Relaxed structures: Fm-3m Ar(100) on F-43m BP(100)

8 cells of Ar(100) on 10 of BP(100), with [010] along [02-1]; the film is strained by −2.2% and −2.2% in the plane and +3.8% along its normal. The learned potential PET-MAD placed the film on the substrate, for up to three pairs of terminations. DFT then relaxed up to 6 Å on each side of the interface, with the rest of the substrate held and the rest of the film rigid, and the same atoms of each slab alone.

The interface (Ar56B100P100), relaxed in r2SCAN+rVV10:
256
Lattice="-3.201 9.6031 0 -9.6031 -3.201 0 0 0 57.6" pbc="T T F"
P -6.401 -1.608 7.154
P -9.602 1.593 7.154
P -3.2 1.593 7.154
P -6.401 4.794 7.154
P -3.2 7.995 7.154
B -7.53 -1.601 8.623
B -5.274 -1.599 8.627
B -10.731 1.6 8.623
B -8.474 1.602 8.627
B -4.329 1.6 8.623
B -2.072 1.602 8.627
B -11.676 4.803 8.627
B -7.53 4.801 8.623
B -5.274 4.803 8.627
B -4.329 8.002 8.623
P -8.001 0 9.601
P -4.801 0 9.603
P -1.599 0 9.601
P -11.202 3.201 9.601
P -8.002 3.201 9.603
P -4.8 3.201 9.601
P -1.599 3.201 9.603
P -11.203 6.402 9.603
P -8.001 6.402 9.601
P -4.801 6.402 9.603
B -9.602 -3.157 10.757
B -9.602 -0.045 10.758
B -6.401 0.044 10.757
B -3.2 -0.045 10.758
B -9.602 3.245 10.757
B -6.401 3.156 10.758
B -3.2 3.245 10.757
B -9.602 6.357 10.758
B -6.401 6.446 10.757
B -3.2 6.357 10.758
P -9.603 -1.602 11.908
P -6.401 -1.601 11.869
P -9.602 1.6 11.869
P -6.402 1.6 11.908
P -3.2 1.6 11.869
P -9.603 4.8 11.908
P -6.401 4.801 11.869
P -3.201 4.8 11.908
P -6.402 8.001 11.908
P -3.2 8.002 11.869
B -8.003 -1.6 13.02
B -4.802 -1.601 13.02
B -8.003 1.6 13.02
B -4.802 1.601 13.02
B -1.601 1.6 13.02
B -11.204 4.802 13.02
B -8.003 4.802 13.02
B -4.802 4.802 13.02
B -1.6 4.802 13.02
B -4.802 8.003 13.02
P -8.003 0 14.152
P -4.802 0 14.152
P -1.6 0 14.152
P -11.204 3.201 14.152
P -8.003 3.201 14.152
P -4.802 3.201 14.152
P -1.601 3.201 14.152
P -11.204 6.402 14.152
P -8.003 6.402 14.152
P -4.802 6.402 14.152
B -9.603 0 15.284
B -6.402 0 15.284
B -3.201 0 15.284
B 0 0 15.284
B -9.603 3.201 15.284
B -6.402 3.201 15.284
B -3.201 3.201 15.284
B -9.603 6.402 15.284
B -6.402 6.402 15.284
B -3.201 6.402 15.284
P -9.603 -1.6 16.415
P -6.402 -1.6 16.415
P -9.603 1.601 16.415
P -6.402 1.6 16.415
P -3.201 1.601 16.415
P -9.603 4.802 16.415
P -6.402 4.802 16.415
P -3.201 4.802 16.415
P -6.402 8.003 16.415
P -3.201 8.003 16.415
B -8.003 -1.6 17.547
B -4.802 -1.601 17.547
B -8.003 1.6 17.547
B -4.802 1.601 17.547
B -1.601 1.6 17.547
B -11.204 4.802 17.547
B -8.003 4.802 17.547
B -4.802 4.802 17.547
B -1.6 4.802 17.547
B -4.802 8.003 17.547
P -8.003 0 18.679
P -4.802 0 18.679
P -1.6 0 18.679
P -11.204 3.201 18.679
P -8.003 3.201 18.679
P -4.802 3.201 18.679
P -1.601 3.201 18.679
P -11.204 6.402 18.679
P -8.003 6.402 18.679
P -4.802 6.402 18.679
B -9.603 0 19.811
B -6.402 0 19.811
B -3.201 0 19.811
B 0 0 19.811
B -9.603 3.201 19.811
B -6.402 3.201 19.811
B -3.201 3.201 19.811
B -9.603 6.402 19.811
B -6.402 6.402 19.811
B -3.201 6.402 19.811
P -9.603 -1.6 20.942
P -6.402 -1.6 20.942
P -9.603 1.601 20.942
P -6.402 1.6 20.942
P -3.201 1.601 20.942
P -9.603 4.802 20.942
P -6.402 4.802 20.942
P -3.201 4.802 20.942
P -6.402 8.003 20.942
P -3.201 8.003 20.942
B -8.003 -1.6 22.074
B -4.802 -1.601 22.074
B -8.003 1.6 22.074
B -4.802 1.601 22.074
B -1.601 1.6 22.074
B -11.204 4.802 22.074
B -8.003 4.802 22.074
B -4.802 4.802 22.074
B -1.6 4.802 22.074
B -4.802 8.003 22.074
P -8.003 0 23.206
P -4.802 0 23.206
P -1.6 0 23.206
P -11.204 3.201 23.206
P -8.003 3.201 23.206
P -4.802 3.201 23.206
P -1.601 3.201 23.206
P -11.204 6.402 23.206
P -8.003 6.402 23.206
P -4.802 6.402 23.206
B -9.602 -3.193 24.338
B -9.602 -0.006 24.338
B -6.401 0.008 24.338
B -3.199 -0.007 24.339
B -9.602 3.209 24.338
B -6.4 3.193 24.339
B -3.2 3.208 24.339
B -9.602 6.395 24.338
B -6.4 6.41 24.338
B -3.2 6.395 24.339
P -6.389 -1.6 25.448
P -9.592 1.602 25.448
P -6.391 4.802 25.449
P -3.19 8.004 25.449
P -9.611 -1.6 25.495
P -6.409 1.6 25.495
P -3.19 1.602 25.451
P -9.612 4.801 25.496
P -3.21 4.801 25.497
P -6.409 8.002 25.496
B -7.96 -1.6 26.564
B -4.839 -1.6 26.647
B -11.162 1.601 26.567
B -8.041 1.601 26.646
B -4.76 1.602 26.569
B -1.638 1.601 26.649
B -11.244 4.8 26.646
B -7.961 4.802 26.568
B -4.841 4.803 26.649
B -4.758 8.003 26.568
P -8.018 -0.064 27.765
P -1.617 -0.065 27.771
P -4.816 0.064 27.768
P -11.224 3.136 27.769
P -4.82 3.137 27.771
P -8.021 3.265 27.769
P -1.617 3.268 27.77
P -8.02 6.339 27.77
P -11.219 6.466 27.764
P -4.818 6.468 27.771
B -9.626 -2.772 28.784
B -9.627 -0.425 28.785
B -3.227 -0.43 28.788
B -6.428 0.427 28.784
B -6.43 2.773 28.788
B -9.633 3.628 28.785
B -3.229 3.634 28.788
B -9.631 5.976 28.785
B -3.23 5.972 28.791
B -6.429 6.833 28.786
P -7.008 1.597 30.101
P -0.587 1.602 30.105
P -10.214 4.803 30.098
P -3.801 4.801 30.114
P -7.002 8.003 30.107
Ar -3.816 8.385 32.516
Ar -6.759 -1.369 32.572
Ar -3.456 1.42 32.617
Ar -9.691 0.901 32.92
Ar -6.569 2.852 33.45
Ar -6.712 6.456 33.52
Ar -9.944 4.588 33.601
Ar -3.379 5.038 33.822
Ar -8.991 -2.072 35.28
Ar -4.095 -0.328 35.766
Ar -4.086 7.627 36.327
Ar -7.332 1.033 36.434
Ar -2.427 2.743 36.421
Ar -10.467 2.762 36.494
Ar -5.713 4.388 36.516
Ar -8.9 6.149 36.503
Ar -6.484 -1.203 39.083
Ar -9.685 0.397 39.083
Ar -1.683 0.397 39.083
Ar -4.884 1.998 39.083
Ar -8.085 3.598 39.083
Ar -11.286 5.199 39.083
Ar -3.283 5.199 39.083
Ar -6.484 6.799 39.083
Ar -8.885 -2.004 41.77
Ar -4.083 -0.403 41.77
Ar -7.285 1.197 41.77
Ar -10.486 2.798 41.77
Ar -2.483 2.798 41.77
Ar -5.684 4.399 41.77
Ar -8.885 5.999 41.77
Ar -4.083 7.599 41.77
Ar -6.484 -1.203 44.457
Ar -9.685 0.397 44.457
Ar -1.683 0.397 44.457
Ar -4.884 1.998 44.457
Ar -8.085 3.598 44.457
Ar -11.286 5.199 44.457
Ar -3.283 5.199 44.457
Ar -6.484 6.799 44.457
Ar -8.9 -2.01 47.313
Ar -4.099 -0.409 47.313
Ar -7.3 1.191 47.313
Ar -10.501 2.792 47.313
Ar -2.498 2.792 47.313
Ar -5.699 4.392 47.313
Ar -8.9 5.993 47.313
Ar -4.099 7.593 47.313
Ar -6.515 -1.22 50.097
Ar -9.716 0.381 50.097
Ar -1.714 0.381 50.097
Ar -4.915 1.982 50.097
Ar -8.116 3.582 50.097
Ar -11.317 5.183 50.097
Ar -3.314 5.183 50.097
Ar -6.515 6.783 50.097

The strained slab of Fm-3m Ar(100) alone (Ar56), relaxed in r2SCAN+rVV10:
56
Lattice="-3.201 9.6031 0 -9.6031 -3.201 0 0 0 32" pbc="T T F"
Ar -9.34 0.891 7.086
Ar -6.404 -1.384 7.337
Ar -6.219 6.365 7.322
Ar -3.196 8.613 7.517
Ar -2.518 1.621 7.576
Ar -6.127 2.462 7.805
Ar -9.273 4.497 7.882
Ar -3.002 5.082 8.326
Ar -8.884 -1.511 10.02
Ar -3.898 -0.744 10.007
Ar -5.711 4.755 10.719
Ar -10.214 2.543 10.885
Ar -6.832 1.251 11.106
Ar -2.633 2.637 11.106
Ar -9.098 6.055 11.122
Ar -3.725 7.883 11.05
Ar -6.358 -1.14 13.9
Ar -9.559 0.461 13.9
Ar -1.557 0.461 13.9
Ar -4.758 2.061 13.9
Ar -7.959 3.662 13.9
Ar -11.16 5.262 13.9
Ar -3.157 5.262 13.9
Ar -6.358 6.863 13.9
Ar -8.759 -1.94 16.587
Ar -3.957 -0.34 16.587
Ar -7.158 1.261 16.587
Ar -10.359 2.861 16.587
Ar -2.357 2.861 16.587
Ar -5.558 4.462 16.587
Ar -8.759 6.062 16.587
Ar -3.957 7.663 16.587
Ar -6.358 -1.14 19.273
Ar -9.559 0.461 19.273
Ar -1.557 0.461 19.273
Ar -4.758 2.061 19.273
Ar -7.959 3.662 19.273
Ar -11.16 5.262 19.273
Ar -3.157 5.262 19.273
Ar -6.358 6.863 19.273
Ar -8.774 -1.946 22.13
Ar -3.973 -0.346 22.13
Ar -7.174 1.255 22.13
Ar -10.375 2.855 22.13
Ar -2.372 2.855 22.13
Ar -5.573 4.456 22.13
Ar -8.774 6.056 22.13
Ar -3.973 7.657 22.13
Ar -6.389 -1.156 24.914
Ar -9.59 0.444 24.914
Ar -1.588 0.444 24.914
Ar -4.789 2.045 24.914
Ar -7.99 3.645 24.914
Ar -11.191 5.246 24.914
Ar -3.188 5.246 24.914
Ar -6.389 6.847 24.914

The interface (Ar56B100P100), relaxed in r2SCAN+rVV10:
256
Lattice="-3.201 9.6031 0 -9.6031 -3.201 0 0 0 56" pbc="T T F"
B -6.408 -0.004 7.292
B -9.609 3.197 7.292
B -3.207 3.197 7.292
B -6.408 6.398 7.292
B -3.207 9.599 7.292
P -6.4 -1.749 7.57
P -9.604 -1.46 7.567
P -9.601 1.452 7.57
P -3.199 1.452 7.57
P -6.403 1.741 7.567
P -6.4 4.653 7.57
P -9.604 4.942 7.567
P -3.202 4.942 7.567
P -3.199 7.854 7.57
P -6.403 8.143 7.567
B -8.003 -1.602 8.763
B -4.799 -1.599 8.766
B -8 1.602 8.766
B -4.802 1.599 8.763
B -1.598 1.602 8.766
B -11.201 4.803 8.766
B -8.003 4.8 8.763
B -4.799 4.803 8.766
B -1.601 4.8 8.763
B -4.802 8.001 8.763
P -8.004 0 9.907
P -4.797 0 9.909
P -1.602 0 9.907
P -11.205 3.201 9.907
P -7.998 3.201 9.909
P -4.803 3.201 9.907
P -1.596 3.201 9.909
P -11.199 6.402 9.909
P -8.004 6.402 9.907
P -4.797 6.402 9.909
B -9.602 0.001 11.033
B -6.402 0 11.033
B -3.2 0.001 11.033
B 0 0 11.033
B -9.603 3.201 11.033
B -6.401 3.202 11.033
B -3.201 3.201 11.033
B -9.602 6.403 11.033
B -6.402 6.402 11.033
B -3.2 6.403 11.033
P -9.603 -1.6 12.164
P -6.402 -1.6 12.164
P -9.603 1.601 12.164
P -6.402 1.6 12.164
P -3.201 1.601 12.164
P -9.603 4.802 12.164
P -6.402 4.802 12.164
P -3.201 4.802 12.164
P -6.402 8.003 12.164
P -3.201 8.003 12.164
B -8.003 -1.6 13.296
B -4.802 -1.601 13.296
B -8.003 1.6 13.296
B -4.802 1.601 13.296
B -1.601 1.6 13.296
B -11.204 4.802 13.296
B -8.003 4.802 13.296
B -4.802 4.802 13.296
B -1.6 4.802 13.296
B -4.802 8.003 13.296
P -8.003 0 14.427
P -4.802 0 14.427
P -1.6 0 14.427
P -11.204 3.201 14.427
P -8.003 3.201 14.427
P -4.802 3.201 14.427
P -1.601 3.201 14.427
P -11.204 6.402 14.427
P -8.003 6.402 14.427
P -4.802 6.402 14.427
B -9.603 0 15.559
B -6.402 0 15.559
B -3.201 0 15.559
B 0 0 15.559
B -9.603 3.201 15.559
B -6.402 3.201 15.559
B -3.201 3.201 15.559
B -9.603 6.402 15.559
B -6.402 6.402 15.559
B -3.201 6.402 15.559
P -9.603 -1.6 16.691
P -6.402 -1.6 16.691
P -9.603 1.601 16.691
P -6.402 1.6 16.691
P -3.201 1.601 16.691
P -9.603 4.802 16.691
P -6.402 4.802 16.691
P -3.201 4.802 16.691
P -6.402 8.003 16.691
P -3.201 8.003 16.691
B -8.003 -1.6 17.823
B -4.802 -1.601 17.823
B -8.003 1.6 17.823
B -4.802 1.601 17.823
B -1.601 1.6 17.823
B -11.204 4.802 17.823
B -8.003 4.802 17.823
B -4.802 4.802 17.823
B -1.6 4.802 17.823
B -4.802 8.003 17.823
P -8.003 0 18.954
P -4.802 0 18.954
P -1.6 0 18.954
P -11.204 3.201 18.954
P -8.003 3.201 18.954
P -4.802 3.201 18.954
P -1.601 3.201 18.954
P -11.204 6.402 18.954
P -8.003 6.402 18.954
P -4.802 6.402 18.954
B -9.603 0 20.086
B -6.402 0 20.086
B -3.201 0 20.086
B 0 0 20.086
B -9.603 3.201 20.086
B -6.402 3.201 20.086
B -3.201 3.201 20.086
B -9.603 6.402 20.086
B -6.402 6.402 20.086
B -3.201 6.402 20.086
P -9.603 -1.6 21.218
P -6.402 -1.6 21.218
P -9.603 1.601 21.218
P -6.402 1.6 21.218
P -3.201 1.601 21.218
P -9.603 4.802 21.218
P -6.402 4.802 21.218
P -3.201 4.802 21.218
P -6.402 8.003 21.218
P -3.201 8.003 21.218
B -8.003 -1.6 22.35
B -4.802 -1.601 22.35
B -8.003 1.6 22.35
B -4.802 1.601 22.35
B -1.601 1.6 22.35
B -11.204 4.802 22.35
B -8.003 4.802 22.35
B -4.802 4.802 22.35
B -1.6 4.802 22.35
B -4.802 8.003 22.35
P -8.005 0 23.483
P -4.8 0 23.484
P -1.602 0 23.484
P -11.205 3.201 23.484
P -8 3.201 23.484
P -4.803 3.201 23.484
P -1.599 3.201 23.485
P -11.201 6.402 23.483
P -8.005 6.402 23.485
P -4.802 6.402 23.483
B -9.602 -3.201 24.612
B -9.603 0.002 24.622
B -6.403 0 24.611
B -3.201 -0.001 24.621
B -9.602 3.201 24.614
B -6.401 3.201 24.621
B -3.201 3.201 24.614
B -9.604 6.401 24.621
B -6.403 6.401 24.613
B -3.202 6.401 24.618
P -3.199 8.006 25.75
P -9.604 -1.605 25.751
P -6.4 -1.596 25.751
P -9.603 1.606 25.755
P -6.404 1.596 25.751
P -3.201 1.605 25.752
P -9.602 4.797 25.754
P -6.404 4.806 25.753
P -3.199 4.798 25.752
P -6.402 7.997 25.752
B -8.002 -1.601 26.877
B -4.802 -1.601 26.885
B -8.002 1.599 26.884
B -4.803 1.604 26.88
B -1.6 1.602 26.884
B -11.203 4.801 26.883
B -8.002 4.802 26.885
B -4.801 4.8 26.878
B -1.601 4.801 26.885
B -4.8 7.999 26.878
P -7.847 -0.005 28.121
P -4.953 0.004 28.118
P -1.452 -0.004 28.118
P -11.052 3.201 28.124
P -8.153 3.2 28.123
P -4.649 3.202 28.121
P -1.747 3.201 28.13
P -11.357 6.405 28.12
P -7.854 6.402 28.13
P -4.952 6.4 28.118
B -9.598 -0.002 28.309
B -3.202 0.001 28.303
B -6.4 3.199 28.303
B -9.606 6.404 28.307
B -3.2 6.403 28.303
Ar -9.825 -2.062 31.573
Ar -6.248 -1.131 31.6
Ar -8.962 1.483 31.627
Ar -3.87 1.732 31.623
Ar -10.28 4.93 31.608
Ar -3.012 5.241 31.644
Ar -5.764 7.845 31.599
Ar -6.64 4.347 31.676
Ar -3.227 7.976 34.337
Ar -6.42 1.571 34.355
Ar -1.557 3.202 34.418
Ar -7.962 6.426 34.433
Ar -7.989 -1.631 34.712
Ar -3.188 0.026 34.734
Ar -9.598 3.225 34.715
Ar -4.788 4.759 34.732
Ar -5.588 -0.804 37.288
Ar -8.789 0.796 37.288
Ar -0.786 0.796 37.288
Ar -3.987 2.397 37.288
Ar -7.188 3.997 37.288
Ar -10.389 5.598 37.288
Ar -2.387 5.598 37.288
Ar -5.588 7.198 37.288
Ar -7.989 -1.605 39.975
Ar -3.187 -0.004 39.975
Ar -6.388 1.596 39.975
Ar -9.589 3.197 39.975
Ar -1.587 3.197 39.975
Ar -4.787 4.798 39.975
Ar -7.989 6.398 39.975
Ar -3.187 7.999 39.975
Ar -5.588 -0.804 42.662
Ar -8.789 0.796 42.662
Ar -0.786 0.796 42.662
Ar -3.987 2.397 42.662
Ar -7.188 3.997 42.662
Ar -10.389 5.598 42.662
Ar -2.387 5.598 42.662
Ar -5.588 7.198 42.662
Ar -8.004 -1.611 45.518
Ar -3.202 -0.01 45.518
Ar -6.403 1.59 45.518
Ar -9.604 3.191 45.518
Ar -1.602 3.191 45.518
Ar -4.803 4.792 45.518
Ar -8.004 6.392 45.518
Ar -3.202 7.993 45.518
Ar -5.619 -0.82 48.302
Ar -8.82 0.78 48.302
Ar -0.817 0.78 48.302
Ar -4.018 2.381 48.302
Ar -7.219 3.981 48.302
Ar -10.42 5.582 48.302
Ar -2.418 5.582 48.302
Ar -5.619 7.182 48.302
